Relaxed structures: amorphous Al37Si37Zr15B11 oxynitride with 33% N

A learned potential made each cell by melting and quenching, and DFT then relaxed it at 0 K.

A cell of the glass, with its volume free (Al15B5N20O42Si15Zr6), relaxed in r2SCAN+rVV10:
103
Lattice="10.6644 0 0 0 10.6644 0 0 0 10.6644" pbc="T T T"
Al 0.963 4.735 0.086
N 4.549 7.974 0.116
Si 4.265 4.015 0.263
O 0.374 6.306 0.273
B 9.709 6.588 0.308
O 1.827 1.256 0.374
Al 0.155 1.938 0.428
Al 6.287 8.898 0.5
N 4.746 2.556 0.94
N 5.233 5.152 1.066
O 8.826 6.073 1.167
O 7.04 10.3 1.194
O 2.228 8.754 1.325
Si 4.9 6.778 1.379
Zr 3.504 1.13 1.55
O 8.044 2.565 1.647
O 6.325 7.542 1.782
Zr 6.339 3.588 2.132
O 0.052 2.404 2.208
O 8.786 8.665 2.243
O 3.684 6.915 2.461
Si 7.98 10.04 2.493
Si 9.153 2.132 2.72
Si 2.297 7.773 2.656
O 4.244 10.321 2.764
O 1.008 6.82 2.896
Zr 8.192 6.889 2.904
N 9.24 0.457 3.03
O 2.941 2.004 3.334
N 7.125 5.024 3.442
O 1.303 4.314 3.527
O 5.422 3.028 3.795
O 7.004 10.015 3.775
Al 1.33 2.597 3.857
N 9.529 5.476 3.908
Si 0.535 5.645 3.955
N 2.349 8.72 4.049
O 8.808 2.975 4.105
B 8.448 4.508 4.216
Si 3.769 9.615 4.159
Si 9.966 0.136 4.57
Al 4.405 1.806 4.594
O 0.65 1.036 4.692
O 8.398 7.623 4.888
O 4.952 8.771 4.851
O 3.564 0.243 5.153
O 3.858 4.827 5.24
Zr 5.926 4.915 5.186
O 10.304 9.299 5.179
Al 6.994 10.659 5.34
Al 1.193 8.315 5.423
O 8.749 0.59 5.635
O 1.702 2.947 5.647
N 0.716 6.389 5.578
N 8.099 4.591 5.713
N 6.094 1.461 5.753
Al 9.071 6.187 5.788
O 5.992 6.708 5.968
Si 2.995 3.858 6.179
Si 5.597 8.252 6.235
Zr 8 2.627 6.291
N 3.928 2.433 6.426
Al 8.751 8.702 6.353
Zr 2.21 0.995 6.548
B 5.379 2.388 6.604
N 6.933 9.353 6.653
O 1.935 9.218 6.819
N 6.163 3.516 7.037
Si 1.029 5.809 7.216
N 8.875 7.141 7.372
N 2.364 4.7 7.519
O 4.657 8.397 7.517
O 0.718 0.838 7.829
O 9.423 2.454 7.793
O 10.428 4.908 7.808
O 9.677 9.505 7.841
N 1.139 7.26 8.077
B 1.84 8.53 8.057
Si 6.75 10.059 8.302
O 7.821 0.601 8.362
Al 9.606 0.593 8.372
O 5.339 0.242 8.531
Al 10.16 7.91 8.475
O 3.063 0.887 8.593
Al 6.425 4.468 8.576
Si 9.64 3.797 8.766
O 6.353 6.202 8.841
Al 7.785 7.205 8.845
Si 3.279 4.99 8.92
O 3.691 6.489 8.877
O 8.108 4.295 9.028
Al 5.09 7.499 8.971
B 4.164 0.315 9.158
O 4.739 4.078 9.242
N 2.044 9.203 9.332
Al 1.452 0.346 9.436
N 6.757 8.706 9.359
O 9.235 7.423 9.938
O 10.328 0.597 10.037
N 10.529 3.465 10.158
N 2.693 4.476 10.464
O 3.998 10.428 10.496
Si 3.098 8.898 10.617

A cell of the glass, with its volume free (Al14B4N20O39Si15Zr6), relaxed in r2SCAN+rVV10:
98
Lattice="10.4369 0 0 0 10.4369 0 0 0 10.4369" pbc="T T T"
Si 3.642 0.472 0.022
O 2.564 1.663 0.268
O 2.067 4.012 0.402
O 10.411 9.279 0.355
N 5.408 4.156 0.622
Si 0.611 7.788 0.556
O 9.791 6.757 0.717
N 10.29 1.576 0.803
O 7.403 5.813 0.897
N 4.947 7.082 0.92
Si 5.032 8.752 1.053
N 3.598 9.719 1.242
O 8.096 10.43 1.239
Si 9.81 0.042 1.27
Al 1.644 2.549 1.593
Al 5.746 5.669 1.72
O 1.325 7.692 2.001
Al 5.172 3.008 2.089
O 5.99 9.42 2.197
O 0.507 3.678 2.38
N 6.571 1.849 2.515
O 3.409 3.101 2.499
O 8.52 3.453 2.495
Si 6.986 0.195 2.57
B 9.84 3.083 2.832
O 10.137 10.032 2.838
O 1.682 0.944 2.889
Al 3.012 10.162 2.954
B 7.498 2.805 3.154
N 5.447 4.659 3.299
B 0.407 0.743 3.559
Al 3.503 4.514 3.613
Si 1.593 7.355 3.57
N 9.931 1.945 3.723
N 2.284 5.852 3.87
O 2.69 8.647 3.938
O 7.665 10.209 3.927
O 4.222 0.449 4.013
N 7.201 3.321 4.519
B 6.3 4.498 4.508
O 7.801 7.536 4.707
O 5.149 7.641 4.74
N 0.332 7.7 4.735
Zr 9.107 9.073 4.689
O 0.388 0.277 5.039
Si 9.97 1.706 5.381
O 3.316 4.084 5.416
Si 6.442 7.051 5.45
Al 3.671 8.179 5.411
Si 4.516 0.568 5.564
Al 2.169 5.445 5.666
N 6.255 5.365 5.691
O 5.78 1.518 5.923
Si 7.225 2.279 5.869
N 8.486 1.186 6.076
N 0.151 2.951 6.345
O 2.671 7.012 6.314
O 3.259 1.392 6.391
N 4.176 9.621 6.501
Zr 0.532 7.555 6.735
Al 3.544 3.105 6.829
O 0.869 5.45 7.019
O 6.619 7.699 7.029
N 9.131 8.93 6.961
O 7.49 3.405 7.141
O 9.011 6.405 7.122
Al 6.1 4.597 7.343
Si 2.632 0.071 7.431
Zr 9.364 4.381 7.379
O 1.775 9.051 7.41
Al 8.418 0.1 7.519
Si 8.15 7.698 7.63
O 1.233 0.911 7.808
Si 0.965 2.499 7.802
O 4.939 3.385 7.813
N 2.36 3.364 8.138
O 6.693 10.33 8.066
Al 5.164 9.291 8.21
O 4.335 7.723 8.573
Al 2.695 8.363 8.849
N 10.305 3.23 8.921
O 6.241 5.457 8.868
N 3.446 10.15 8.924
O 8.858 0.854 9.049
O 3.533 5.34 9.221
Zr 1.568 5.092 9.318
O 8.1 7.668 9.278
O 8.695 5.09 9.378
Al 4.854 6.397 9.622
N 1.454 7.276 9.604
Si 9.429 2.177 9.938
Zr 3.856 3.277 9.856
Zr 6.835 0.692 9.999
O 5.772 9.31 10.079
O 7.833 2.719 10.183
Al 7.06 4.339 10.194
N 5.028 1.515 10.326
Si 8.498 6.438 10.29

A cell of the glass, with its volume free (Al15B4N19O40Si14Zr6), relaxed in r2SCAN+rVV10:
98
Lattice="10.547 0 0 0 10.547 0 0 0 10.547" pbc="T T T"
Al 2.628 6.324 0.045
Al 9.088 8.368 0.114
O 10.162 1.111 0.152
N 2.39 8.222 0.17
Al 6.231 9.465 0.247
Al 3.184 1.534 0.551
O 1.957 2.789 0.735
O 9.827 3.969 0.666
O 10.453 9.206 0.917
O 7.84 9.131 1
Si 9.011 5.398 1.156
O 7.549 4.598 1.446
Si 1.51 8.869 1.437
Si 10.544 0.294 1.516
Zr 8.457 2.441 1.488
O 1.913 5.629 1.69
O 4.335 4.398 1.844
N 5.737 10.104 1.882
N 1.573 10.427 2.117
Al 5.976 4.152 2.22
O 6.38 2.361 2.347
N 3.776 1.558 2.381
N 9.784 6.006 2.543
Si 5.384 1.016 2.55
N 9.464 0.987 2.581
Al 7.157 9.18 2.642
Zr 2.684 3.735 2.747
O 1.295 7.915 2.691
Si 0.885 6.353 2.779
Si 2.553 0.738 3.246
O 6.767 7.462 3.156
O 1.538 1.956 3.515
N 8.55 3.294 3.715
O 0.403 3.989 3.822
O 6.069 4.513 3.954
B 7.937 7.592 4.012
N 8.448 8.935 3.953
Al 9.317 4.961 4.067
O 5.808 0.747 4.196
Zr 10.178 2.005 4.233
O 1.46 6.141 4.303
Al 6.224 6.201 4.436
N 3.147 0.17 4.726
N 2.994 4.016 4.724
N 8.057 6.413 4.836
Zr 6.971 2.776 4.873
O 0.24 10.41 5.012
O 4.779 6.885 5.053
Si 9.583 9.259 5.199
Si 4.634 0.615 5.383
Al 1.261 4.534 5.351
O 10.332 7.88 5.528
O 8.541 1.385 5.564
Zr 2.916 6.906 5.567
O 4.916 2.142 5.916
O 10.027 5.062 5.866
Al 1.814 10.161 5.917
O 0.626 2.842 6.227
Al 3.87 3.501 6.172
Al 9.295 6.664 6.197
O 2.381 8.579 6.274
N 7.359 3.886 6.542
O 5.035 10.22 6.635
N 8.816 9.727 6.716
B 8.699 0.63 6.791
O 2.119 5.509 6.822
O 4.766 4.639 7.18
O 1.749 0.702 7.291
Zr 9.268 3.377 7.268
Si 1.477 2.24 7.551
O 2.847 3.143 7.674
Si 6.259 4.283 7.798
N 8.794 7.379 7.816
N 8.846 1.44 7.912
O 5.609 7.964 7.859
B 8.825 8.815 7.858
Si 4.972 9.434 8.037
Al 2.981 4.971 8.315
O 6.128 2.826 8.561
O 9.179 4.774 8.599
O 3.542 9.155 8.704
O 0.528 2.773 8.751
N 6.691 5.658 8.772
Si 8.352 6.143 8.928
Si 5.446 6.846 9.134
O 8.898 9.417 9.178
O 5.843 10.422 9.171
N 3.969 6.09 9.369
Al 8.9 0.704 9.523
Si 6.057 1.642 9.645
O 1.678 5.072 9.641
B 2.874 9.354 9.889
O 2.687 0.093 10.276
Al 0.816 3.661 10.267
O 5.829 7.845 10.361
N 7.499 1.431 10.487
O 4.729 1.924 10.45
N 8.902 6.584 10.496

A cell of the glass, with its volume free (Al14B4N20O39Si15Zr6), relaxed in r2SCAN+rVV10:
98
Lattice="10.4282 0 0 0 10.4282 0 0 0 10.4282" pbc="T T T"
O 9.542 6.279 0.04
O 10.015 9.25 0.1
Si 6.654 1.377 0.2
Si 2.555 1.664 0.158
O 7.185 8.442 0.201
N 1.737 0.153 0.395
N 1.726 3.062 0.418
Zr 1.036 6.333 0.42
Zr 3.167 8.894 0.568
O 3.988 1.716 0.96
O 9.995 1.793 1.145
N 6.853 2.749 1.218
O 5.015 8.074 1.185
Al 0.037 0.066 1.26
O 5.612 5.681 1.301
N 6.169 0.232 1.511
Si 6.359 8.958 1.518
N 2.518 7.216 1.887
Al 0.729 2.9 1.968
Al 5.769 4.053 2
O 0.6 4.774 1.982
Si 4.725 0.939 2.21
Al 4.143 6.218 2.316
O 3.716 10.064 2.429
Zr 8.328 1.808 2.48
O 3.977 4.401 2.509
O 9.234 10.281 2.553
O 6.98 8.203 2.805
B 1.593 7.705 2.899
O 1.145 9.153 2.945
N 1.86 1.86 3.236
O 9.82 2.932 3.352
Al 2.366 0.089 3.466
N 4.785 1.96 3.536
O 6.775 4.292 3.558
Si 0.493 5.133 3.582
Al 3.239 3.219 3.664
N 0.838 6.835 3.699
O 4.759 6.954 3.758
Al 10.009 9.568 3.971
Si 6.082 7.75 4.111
N 9.38 5.612 4.234
B 9.93 6.997 4.327
O 7.694 1.617 4.412
O 1.492 4.091 4.353
Al 0.622 2.339 4.628
Si 7.778 5.155 4.554
O 10.256 0.632 4.895
N 9.392 8.154 4.875
O 5.908 9.16 4.857
Zr 5.955 2.714 5.042
O 7.065 6.627 4.95
O 2.58 9.828 5.02
O 4.092 3.884 5.105
O 7.767 4.134 5.825
Zr 8.715 1.1 6.167
O 10.223 2.936 6.231
O 1.857 1.513 6.344
Si 2.593 0.055 6.464
O 6.541 1.036 6.53
Al 5.658 9.749 6.47
Zr 8.15 7.81 6.605
Si 4.098 4.288 6.709
O 8.414 9.745 6.757
O 4.771 5.76 6.903
N 4.158 0.218 7.071
N 5.369 3.208 7.064
Al 9 3.959 7.18
O 3.612 8.01 7.239
N 2.505 4.174 7.337
N 6.233 8.176 7.306
Al 1.289 2.775 7.41
O 1.582 6.494 7.359
O 1.619 9.46 7.503
O 9.039 5.672 7.684
Si 4.933 7.164 7.706
Si 6.409 2.18 7.828
Si 2.177 7.893 7.927
N 8.131 2.467 7.95
B 1.87 5.281 8.009
O 10.176 0.525 8.453
O 8.822 7.965 8.617
Si 4.277 0.666 8.685
N 0.043 3.088 8.886
O 2.935 1.591 8.968
Si 9.282 1.754 9.122
Si 8.657 6.375 9.139
N 5.718 1.453 9.18
O 4.654 6.921 9.291
Al 0.85 9.754 9.281
N 1.455 5.07 9.377
O 7.16 5.959 9.444
N 1.776 8.024 9.581
O 4.238 9.79 9.633
B 1.058 3.696 9.759
Al 8.445 9.339 9.762
N 8.163 0.76 10.071
Al 5.975 6.796 10.411

A cell of the glass, with its volume free (Al15B5N20O40Si14Zr6), relaxed in r2SCAN+rVV10:
100
Lattice="10.5371 0 0 0 10.5371 0 0 0 10.5371" pbc="T T T"
Si 9.017 1.072 0.076
O 9.485 5.07 0.429
Si 8.36 8.188 0.407
Si 5.225 3.486 0.617
O 7.574 0.604 0.673
O 2.857 1.401 0.678
O 7.415 6.925 0.681
N 6.699 4.304 0.797
O 3.882 4.335 1.095
N 10.15 0.612 1.318
N 3.311 6.988 1.326
O 1.275 3.405 1.363
Al 0.375 4.935 1.422
N 5.096 2.026 1.538
B 3.732 8.232 1.512
N 3.858 9.533 1.595
Si 7.092 5.716 1.731
B 3.784 1.528 1.795
Al 6.731 1.386 1.908
N 8.802 8.747 1.986
Al 4.215 5.662 2.18
Zr 1.056 1.684 2.323
Si 10.087 9.847 2.382
O 5.78 6.246 2.5
O 8.377 5.622 2.729
O 1.133 9.652 2.707
N 3.118 1.189 3.062
O 0.623 5.275 3.121
Al 2.831 9.853 3.19
O 7.396 1.758 3.403
Si 8.114 8.862 3.528
O 3.725 5.031 3.725
O 6.602 9.286 3.845
O 9.345 9.925 3.951
Al 2.002 5.016 4.132
N 0.272 1.487 4.239
O 6.705 4.55 4.385
Al 6.618 2.819 4.472
O 3.249 8.793 4.503
Zr 8.872 5.386 4.631
Al 3.404 1.962 4.71
O 8.313 7.71 4.734
O 4.922 2.762 4.824
Al 5.079 4.979 5.026
N 2.129 3.43 5.22
O 9.898 3.804 5.247
O 2.146 6.438 5.158
Si 0.518 2.684 5.386
N 4.967 6.883 5.432
Al 9.877 0.296 5.532
Si 3.381 7.507 5.453
Zr 6.319 8.353 5.667
O 10.292 6.482 5.773
O 2.921 0.736 5.885
O 7.484 2.62 6.084
O 8.119 0.359 6.19
Al 9.471 7.939 6.235
N 7.828 5.301 6.529
B 7.209 1.268 6.608
N 10.453 9.402 6.609
Si 2.841 3.885 6.804
N 4.424 4.562 6.813
Al 1.249 6.45 6.837
N 0.529 1.719 6.873
O 5.45 9.5 6.955
O 2.998 7.426 7.095
Si 2.191 1.2 7.244
Si 7.92 3.772 7.208
N 7.912 7.938 7.303
N 6.022 1.289 7.401
O 1.739 4.871 7.494
Al 4.333 6.23 7.739
B 5.429 0.055 7.789
N 3.103 2.538 7.819
Si 7.458 6.299 7.824
O 9.284 3.28 7.906
Al 5.153 2.956 7.971
O 0.282 7.127 8.184
O 5.945 6.571 8.253
O 1.999 0.051 8.437
Si 10.273 2.081 8.422
O 6.86 3.692 8.453
B 7.704 8.651 8.481
Zr 0.284 9.289 8.58
O 8.452 5.77 9.015
O 4.774 10.462 9.004
N 9.748 0.582 9.108
O 0.862 2.803 9.346
O 3.514 5.967 9.304
O 4.625 3.229 9.654
Al 10.148 6.254 9.689
N 7.611 9.048 9.691
Zr 2.42 3.814 9.908
O 2.234 8.396 9.864
Al 8.118 4.197 10.102
Zr 3.263 10.223 10.123
Si 2.541 6.814 10.311
O 9.873 7.937 10.313
O 8.862 2.65 10.402
N 1.293 5.696 10.477

A cell of the glass, with its volume free (Al15B4N19O40Si14Zr6), relaxed in r2SCAN+rVV10:
98
Lattice="10.5705 0 0 0 10.5705 0 0 0 10.5705" pbc="T T T"
Zr 6.437 7.924 0.405
O 9.957 1.432 0.833
Al 7.288 4.797 0.773
N 0.178 9.715 0.826
N 9.071 4.983 1.017
N 2.59 8.546 0.981
O 6.886 2.096 1.089
Si 9.441 6.643 1.087
O 4.845 6.944 1.09
O 1.264 3.89 1.33
B 9.785 0.129 1.417
O 8.337 7.723 1.642
Si 3.661 7.62 1.936
Si 1.538 9.506 1.91
Al 10.471 4.515 2.114
O 6.474 9.099 2.142
O 6.543 4.845 2.329
N 8.874 0.026 2.45
O 2.004 0.453 2.361
Zr 8.437 2.057 2.367
O 10.528 6.426 2.445
B 5.302 9.692 2.596
O 5.301 0.471 2.856
O 4.245 8.892 2.854
O 2.904 6.68 2.994
Al 8.019 9.089 3.126
O 0.925 8.764 3.214
O 9.874 3.4 3.376
Si 0.13 7.466 3.759
Si 2.268 1.099 3.875
Si 6.435 5.274 3.889
O 7.302 1.983 3.958
O 3.188 2.496 4.015
Si 6.187 0.784 4.207
N 5.555 6.694 4.23
O 9.139 8.013 4.206
O 0.853 1.462 4.525
Al 3.723 6.658 4.492
N 6.958 9.905 4.582
O 2.921 10.461 4.711
N 5.581 4.097 4.843
N 7.934 5.464 4.766
Al 10.539 2.84 4.943
Si 4.45 2.837 5.023
N 0.747 6.759 5.11
B 5.64 7.548 5.319
N 5.124 1.322 5.387
O 3.237 5.358 5.56
Al 8.512 6.981 5.652
O 4.342 8.02 5.69
O 9.191 2.507 6.044
Zr 7.59 3.933 6.048
Al 1.561 5.455 6.102
O 6.805 7.864 6.097
O 0.735 3.887 6.212
Si 6.925 9.599 6.23
Zr 3.362 9.755 6.438
O 4.215 3.116 6.713
Al 4.628 4.867 6.711
Al 0.631 7.766 6.69
O 1.553 9.217 6.788
N 8.406 9.985 6.961
Si 5.192 1.481 7.151
O 6.761 2.215 7.158
O 6.295 5.015 7.289
N 9.446 7.364 7.259
N 5.67 10.225 7.27
O 3.469 0.989 7.532
Zr 8.52 1.259 7.582
N 1.387 6.399 7.713
Al 10.34 3.594 7.767
N 8.825 4.657 7.77
O 4.063 5.875 7.986
Al 8.856 8.759 8.249
O 10.338 1.874 8.37
Al 10.244 6.101 8.598
Al 7.287 5.04 8.7
Si 2.796 6.499 8.722
O 3.085 8.121 8.918
O 10.209 9.595 9.145
Al 6.187 10.092 9.059
Si 3.404 1.428 9.164
N 5.071 1.722 9.203
O 0.385 4.462 9.172
O 7.442 8.797 9.296
O 7.449 0.936 9.398
O 2.276 2.569 9.576
N 2.597 0.091 9.839
Zr 0.693 0.876 9.905
O 6.904 3.705 9.862
Si 6.487 2.126 10.083
O 2.595 5.694 10.105
O 7.062 6.116 10.102
Si 3.398 9.168 10.15
N 10.132 7.348 10.218
Al 1.736 4.206 10.288
B 10.387 8.76 10.285
N 5.07 9.37 10.279
